Relaxed structures from a DFT study of a vacancy of As next to a vacancy of Ga in GaAs (F-43m)

They can include metastable forms, forms that only their symmetry keeps from distorting, and reference structures, such as a clean host or a free molecule. Many lattices were held, and may come from another functional. Learned potentials proposed many of the starting structures, and made any amorphous part.

A supercell with the defect (107 As and 107 Ga atoms, charge -1, net moment 1 μB), relaxed in HSE06:
214
Lattice="0 0 -17.0037 17.0042 0 0 0 -17.0043 0" pbc="T T T"
Ga 11.363 -16.995 -16.997
Ga 0 -11.372 -17.002
Ga 5.663 -11.346 -16.996
Ga 2.838 -8.523 -16.992
Ga 8.511 -8.51 -16.998
Ga 5.689 -5.685 -16.989
Ga 11.343 -5.658 -16.997
Ga 8.516 -2.828 -16.998
Ga 2.749 -14.225 -16.897
Ga 14.207 -2.72 -16.885
Ga 3.069 -3.035 -16.757
As 1.25 -15.76 -15.778
As 15.767 -1.243 -15.78
As 7.08 -15.582 -15.586
As 12.793 -15.591 -15.594
As 4.243 -12.757 -15.593
As 9.929 -12.757 -15.586
As 15.595 -12.791 -15.593
As 1.414 -9.932 -15.585
As 7.086 -9.922 -15.586
As 12.763 -9.925 -15.587
As 4.247 -7.084 -15.585
As 9.924 -7.084 -15.587
As 15.588 -7.073 -15.588
As 1.356 -4.229 -15.554
As 7.088 -4.243 -15.584
As 12.758 -4.242 -15.593
As 9.928 -1.412 -15.585
As 4.252 -1.338 -15.541
Ga 0.081 -14.257 -14.26
Ga 14.261 -0.073 -14.261
Ga 8.508 -16.999 -14.176
Ga 2.715 -16.874 -14.21
Ga 5.656 -14.162 -14.167
Ga 11.366 -14.188 -14.19
Ga 14.193 -11.364 -14.191
Ga 2.835 -11.35 -14.164
Ga 8.509 -11.342 -14.172
Ga 0.001 -8.506 -14.178
Ga 5.671 -8.506 -14.166
Ga 11.344 -8.508 -14.173
Ga 2.83 -5.664 -14.163
Ga 8.508 -5.668 -14.167
Ga 14.167 -5.652 -14.167
Ga 5.673 -2.825 -14.158
Ga 11.349 -2.829 -14.164
Ga 16.879 -2.712 -14.212
As 4.242 -15.587 -12.759
As 9.928 -15.584 -12.76
As 15.595 -15.59 -12.796
As 1.405 -12.774 -12.776
As 7.09 -12.753 -12.753
As 12.76 -12.756 -12.76
As 4.25 -9.918 -12.752
As 9.922 -9.92 -12.753
As 15.588 -9.924 -12.761
As 1.411 -7.084 -12.753
As 7.086 -7.083 -12.752
As 12.757 -7.086 -12.756
As 4.245 -4.241 -12.75
As 9.921 -4.247 -12.753
As 15.592 -4.239 -12.761
As 1.406 -1.403 -12.779
As 12.778 -1.401 -12.78
As 7.089 -1.405 -12.748
Ga 16.997 -16.993 -11.363
Ga 14.192 -14.188 -11.366
Ga 0.008 -11.352 -11.354
Ga 2.81 -2.807 -11.354
Ga 11.356 -0.004 -11.356
Ga 5.657 -16.991 -11.341
Ga 2.833 -14.161 -11.346
Ga 8.508 -14.172 -11.34
Ga 5.669 -11.337 -11.335
Ga 11.345 -11.344 -11.343
Ga 2.834 -8.503 -11.336
Ga 8.505 -8.504 -11.336
Ga 14.174 -8.507 -11.342
Ga 5.666 -5.665 -11.338
Ga 11.339 -5.668 -11.338
Ga 16.996 -5.656 -11.343
Ga 8.505 -2.832 -11.336
Ga 14.164 -2.829 -11.349
As 1.413 -15.582 -9.928
As 7.084 -15.585 -9.92
As 12.76 -15.583 -9.93
As 4.249 -12.75 -9.916
As 9.921 -12.753 -9.92
As 15.587 -12.757 -9.93
As 1.416 -9.925 -9.924
As 7.085 -9.918 -9.918
As 12.755 -9.92 -9.921
As 4.25 -7.083 -9.919
As 9.92 -7.084 -9.919
As 15.588 -7.083 -9.923
As 1.415 -4.244 -9.926
As 7.084 -4.248 -9.919
As 12.753 -4.247 -9.922
As 4.245 -1.413 -9.926
As 9.926 -1.411 -9.927
As 15.585 -1.411 -9.93
Ga 2.832 -16.993 -8.513
Ga 8.507 -17 -8.506
Ga 14.176 -16.998 -8.508
Ga 0 -14.17 -8.505
Ga 5.665 -14.169 -8.5
Ga 11.342 -14.172 -8.506
Ga 2.83 -11.341 -8.496
Ga 8.504 -11.338 -8.502
Ga 14.173 -11.342 -8.507
Ga 5.666 -8.503 -8.5
Ga 11.338 -8.504 -8.503
Ga 16.999 -8.509 -8.508
Ga 2.829 -5.661 -8.51
Ga 8.502 -5.666 -8.502
Ga 14.168 -5.667 -8.506
Ga 5.666 -2.825 -8.509
Ga 11.335 -2.832 -8.506
Ga 16.998 -2.826 -8.515
As 4.243 -15.585 -7.079
As 9.921 -15.585 -7.084
As 15.585 -15.581 -7.081
As 1.415 -12.762 -7.076
As 7.083 -12.752 -7.082
As 12.755 -12.754 -7.088
As 4.249 -9.919 -7.081
As 9.919 -9.919 -7.084
As 15.588 -9.923 -7.084
As 1.421 -7.088 -7.091
As 7.083 -7.084 -7.083
As 12.754 -7.084 -7.085
As 4.252 -4.25 -7.092
As 9.92 -4.249 -7.084
As 15.585 -4.242 -7.086
As 1.413 -1.41 -7.097
As 7.085 -1.416 -7.087
As 12.747 -1.405 -7.091
Ga 0.021 -16.987 -5.669
Ga 5.669 -16.995 -5.668
Ga 11.342 -16.993 -5.657
Ga 8.502 -14.169 -5.664
Ga 14.169 -14.164 -5.653
Ga 5.661 -11.344 -5.66
Ga 11.338 -11.338 -5.668
Ga 16.997 -11.349 -5.659
Ga 2.828 -8.509 -5.661
Ga 8.501 -8.504 -5.665
Ga 14.169 -8.506 -5.669
Ga 5.668 -5.663 -5.669
Ga 11.339 -5.665 -5.666
Ga 16.992 -5.681 -5.685
Ga 2.849 -2.806 -5.692
Ga 8.507 -2.826 -5.667
Ga 14.158 -2.824 -5.673
Ga 2.819 -14.19 -5.639
As 1.448 -4.255 -4.268
As 7.09 -4.25 -4.252
As 15.54 -1.339 -4.253
As 1.385 -15.586 -4.203
As 7.08 -15.585 -4.244
As 12.76 -15.59 -4.241
As 4.242 -12.758 -4.242
As 9.917 -12.751 -4.248
As 15.596 -12.762 -4.238
As 1.417 -9.93 -4.247
As 7.082 -9.92 -4.249
As 12.755 -9.92 -4.248
As 4.25 -7.08 -4.25
As 9.92 -7.084 -4.25
As 15.587 -7.083 -4.246
As 12.751 -4.242 -4.246
As 4.242 -1.41 -4.244
As 9.924 -1.414 -4.248
Ga 16.781 -3.008 -3.051
Ga 8.514 -16.993 -2.832
Ga 5.64 -14.19 -2.82
Ga 11.349 -14.163 -2.831
Ga 2.81 -11.364 -2.809
Ga 14.166 -11.352 -2.832
Ga 8.498 -11.342 -2.829
Ga 5.661 -8.509 -2.828
Ga 11.339 -8.504 -2.833
Ga 16.993 -8.523 -2.836
Ga 2.817 -5.698 -2.819
Ga 8.509 -5.662 -2.83
Ga 14.168 -5.66 -2.83
Ga 5.692 -2.804 -2.85
Ga 11.352 -2.81 -2.814
Ga 2.793 -0.035 -2.795
Ga 14.211 -16.881 -2.715
Ga 16.899 -14.233 -2.74
As 4.202 -15.586 -1.386
As 9.928 -15.583 -1.413
As 1.41 -12.79 -1.41
As 7.076 -12.762 -1.415
As 12.778 -12.777 -1.403
As 4.247 -9.93 -1.417
As 9.926 -9.927 -1.414
As 15.587 -9.933 -1.413
As 1.414 -7.11 -1.414
As 7.092 -7.091 -1.421
As 12.755 -7.083 -1.412
As 4.272 -4.259 -1.449
As 9.925 -4.246 -1.417
As 15.561 -4.224 -1.36
As 7.097 -1.411 -1.414
As 12.774 -1.407 -1.41
As 15.774 -15.77 -1.242
Ga 14.263 -14.259 -0.076
Ga 5.671 -16.987 -0.024
Ga 8.507 -14.171 0.001
Ga 11.357 -11.354 -0.006
Ga 14.179 -8.507 0
Ga 0.014 -5.677 -0.016
